Relaxed structures: Fm-3m CaSe(100) on P63/mmc MoSe2(0001)

5 cells of CaSe(100) on 9 of MoSe2(0001), with [001] along [1-100]; the film is strained by +0.6% and −3.2% in the plane and +0.7% along its normal. The learned potential PET-MAD placed the film on the substrate, for up to three pairs of terminations. DFT then relaxed up to 6 Å on each side of the interface, with the rest of the substrate held and the rest of the film rigid, and the same atoms of each slab alone.

The interface (35 Ca, 36 Mo and 107 Se atoms), relaxed in r2SCAN+rVV10:
178
Lattice="0 5.733 0 -14.8948 -2.8665 0 0 0 57.6" pbc="T T F"
Se -13.235 -1.911 6.702
Se -14.89 0.955 6.702
Se -11.58 0.955 6.702
Se -8.27 0.955 6.702
Se -4.96 0.955 6.702
Se -1.65 0.955 6.702
Se -9.925 3.822 6.702
Se -6.615 3.822 6.702
Se -3.305 3.822 6.702
Mo -14.892 -0.956 8.356
Mo -11.582 -0.956 8.356
Mo -8.272 -0.956 8.356
Mo -13.237 1.91 8.356
Mo -9.927 1.91 8.356
Mo -6.617 1.91 8.356
Mo -3.307 1.91 8.356
Mo -4.962 4.777 8.356
Mo -1.652 4.777 8.356
Se -13.237 -1.913 10.005
Se -14.892 0.954 10.005
Se -11.582 0.954 10.005
Se -8.273 0.954 10.005
Se -4.963 0.954 10.005
Se -1.653 0.954 10.005
Se -9.928 3.821 10.005
Se -6.617 3.821 10.005
Se -3.308 3.82 10.005
Se -11.585 -0.955 13.29
Se -8.275 -0.956 13.29
Se -4.965 -0.956 13.29
Se -13.24 1.911 13.29
Se -9.93 1.911 13.29
Se -6.62 1.911 13.29
Se -3.31 1.911 13.29
Se 0 1.911 13.29
Se -1.655 4.777 13.29
Mo -13.24 -1.911 14.949
Mo -9.93 -1.911 14.949
Mo -11.585 0.955 14.949
Mo -8.275 0.955 14.949
Mo -4.965 0.955 14.949
Mo -1.655 0.955 14.949
Mo -6.62 3.822 14.949
Mo -3.31 3.822 14.949
Mo 0 3.822 14.949
Se -11.585 -0.955 16.609
Se -8.275 -0.956 16.609
Se -4.965 -0.956 16.609
Se -13.24 1.911 16.609
Se -9.93 1.911 16.609
Se -6.62 1.911 16.609
Se -3.31 1.911 16.609
Se 0 1.911 16.609
Se -1.655 4.777 16.609
Se -13.24 -1.911 19.853
Se -9.93 -1.911 19.853
Se -11.585 0.955 19.853
Se -8.275 0.955 19.853
Se -4.965 0.955 19.853
Se -1.655 0.955 19.853
Se -6.62 3.822 19.853
Se -3.31 3.822 19.853
Se 0 3.822 19.853
Mo -11.585 -0.955 21.512
Mo -8.275 -0.956 21.512
Mo -4.965 -0.956 21.512
Mo -13.24 1.911 21.512
Mo -9.93 1.911 21.512
Mo -6.62 1.911 21.512
Mo -3.31 1.911 21.512
Mo 0 1.911 21.512
Mo -1.655 4.777 21.512
Se -13.24 -1.911 23.172
Se -9.93 -1.911 23.172
Se -11.585 0.955 23.172
Se -8.275 0.955 23.172
Se -4.965 0.955 23.172
Se -1.655 0.955 23.172
Se -6.62 3.822 23.172
Se -3.31 3.822 23.172
Se 0 3.822 23.172
Se -11.594 -0.965 26.393
Se -8.28 -0.975 26.392
Se -13.251 1.894 26.392
Se -9.936 1.9 26.393
Se -6.631 1.89 26.393
Se -3.318 1.903 26.394
Se -0.006 1.89 26.393
Se -4.977 4.765 26.392
Se -1.659 4.764 26.392
Mo -13.246 -1.931 28.05
Mo -11.594 0.949 28.046
Mo -8.285 0.934 28.049
Mo -4.973 0.943 28.048
Mo -1.664 0.94 28.049
Mo -9.937 3.813 28.047
Mo -6.627 3.799 28.05
Mo -3.318 3.819 28.045
Mo -0.009 3.798 28.05
Se -11.595 -0.957 29.704
Se -8.276 -0.982 29.707
Se -13.256 1.889 29.707
Se -9.935 1.907 29.705
Se -6.634 1.88 29.706
Se -3.318 1.913 29.702
Se -0.005 1.879 29.706
Se -4.979 4.767 29.706
Se -1.656 4.763 29.706
Se -9.161 0.375 33.028
Se -3.201 0.36 33.021
Se -12.137 3.235 33.024
Se -6.179 3.255 33.035
Se -0.223 3.259 33.036
Ca -12.139 0.368 33.09
Ca -6.181 0.384 33.093
Ca -0.222 0.387 33.094
Ca -9.159 3.24 33.091
Ca -3.201 3.228 33.09
Se -12.138 0.372 36.013
Ca -9.16 0.374 35.997
Se -6.18 0.378 36.014
Ca -3.201 0.37 35.995
Se -0.223 0.379 36.014
Ca -12.138 3.239 35.996
Se -9.16 3.24 36.013
Ca -6.18 3.244 35.999
Se -3.201 3.236 36.013
Ca -0.222 3.245 35.999
Ca -12.138 0.374 38.972
Se -9.159 0.374 38.972
Ca -6.18 0.374 38.972
Se -3.201 0.374 38.972
Ca -0.222 0.374 38.972
Se -12.138 3.24 38.972
Ca -9.159 3.24 38.972
Se -6.18 3.24 38.972
Ca -3.201 3.24 38.972
Se -0.222 3.24 38.972
Se -12.138 0.374 41.952
Ca -9.159 0.374 41.952
Se -6.18 0.374 41.952
Ca -3.201 0.374 41.952
Se -0.222 0.374 41.952
Ca -12.138 3.24 41.952
Se -9.159 3.24 41.952
Ca -6.18 3.24 41.952
Se -3.201 3.24 41.952
Ca -0.222 3.24 41.952
Ca -12.138 0.374 44.931
Se -9.159 0.374 44.931
Ca -6.18 0.374 44.931
Se -3.201 0.374 44.931
Ca -0.222 0.374 44.931
Se -12.138 3.24 44.931
Ca -9.159 3.24 44.931
Se -6.18 3.24 44.931
Ca -3.201 3.24 44.931
Se -0.222 3.24 44.931
Se -12.137 0.376 47.879
Ca -9.155 0.375 47.922
Se -6.179 0.376 47.879
Ca -3.197 0.375 47.922
Se -0.221 0.376 47.879
Ca -12.134 3.241 47.922
Se -9.158 3.242 47.879
Ca -6.176 3.241 47.922
Se -3.2 3.242 47.879
Ca -0.218 3.241 47.922
Ca -12.134 0.376 50.785
Ca -6.176 0.376 50.785
Ca -0.218 0.376 50.785
Ca -9.155 3.243 50.785
Ca -3.198 3.243 50.785
Se -9.156 0.377 50.903
Se -3.198 0.377 50.903
Se -12.135 3.243 50.903
Se -6.177 3.243 50.903
Se -0.219 3.243 50.903

The strained slab of Fm-3m CaSe(100) alone (35 Ca and 35 Se atoms), relaxed in r2SCAN+rVV10:
70
Lattice="0 5.733 0 -14.8948 -2.8665 0 0 0 32" pbc="T T F"
Se -3.201 0.369 7.049
Se -12.138 3.236 7.048
Se -6.18 3.236 7.049
Se -0.223 3.236 7.048
Se -9.158 0.369 7.051
Ca -12.137 0.369 7.169
Ca -6.178 0.368 7.168
Ca -0.222 0.369 7.167
Ca -9.159 3.235 7.167
Ca -3.2 3.234 7.168
Ca -9.159 0.368 10.032
Ca -3.201 0.366 10.031
Ca -12.137 3.233 10.031
Ca -6.179 3.233 10.03
Ca -0.222 3.233 10.03
Se -12.14 0.367 10.074
Se -6.181 0.367 10.073
Se -0.224 0.367 10.073
Se -9.159 3.235 10.074
Se -3.202 3.234 10.073
Ca -12.14 0.366 13.022
Se -9.161 0.366 13.022
Ca -6.182 0.365 13.022
Se -3.203 0.365 13.022
Ca -0.224 0.365 13.022
Se -12.14 3.232 13.022
Ca -9.161 3.232 13.022
Se -6.182 3.232 13.022
Ca -3.203 3.232 13.022
Se -0.224 3.232 13.022
Se -12.14 0.366 16.001
Ca -9.161 0.366 16.001
Se -6.182 0.365 16.001
Ca -3.203 0.365 16.001
Se -0.224 0.365 16.001
Ca -12.14 3.232 16.001
Se -9.161 3.232 16.001
Ca -6.182 3.232 16.001
Se -3.203 3.232 16.001
Ca -0.224 3.232 16.001
Ca -12.14 0.366 18.981
Se -9.161 0.366 18.981
Ca -6.182 0.365 18.981
Se -3.203 0.365 18.981
Ca -0.224 0.365 18.981
Se -12.14 3.232 18.981
Ca -9.161 3.232 18.981
Se -6.182 3.232 18.981
Ca -3.203 3.232 18.981
Se -0.224 3.232 18.981
Se -12.139 0.367 21.929
Se -6.181 0.367 21.929
Se -0.223 0.367 21.929
Se -9.16 3.234 21.929
Se -3.202 3.234 21.929
Ca -9.157 0.366 21.971
Ca -3.199 0.366 21.971
Ca -12.136 3.233 21.971
Ca -6.178 3.233 21.971
Ca -0.22 3.233 21.971
Ca -12.137 0.368 24.834
Ca -6.179 0.368 24.834
Ca -0.221 0.368 24.834
Ca -9.158 3.234 24.834
Ca -3.2 3.234 24.834
Se -9.158 0.369 24.952
Se -3.2 0.368 24.952
Se -12.137 3.235 24.952
Se -6.179 3.235 24.952
Se -0.221 3.235 24.952
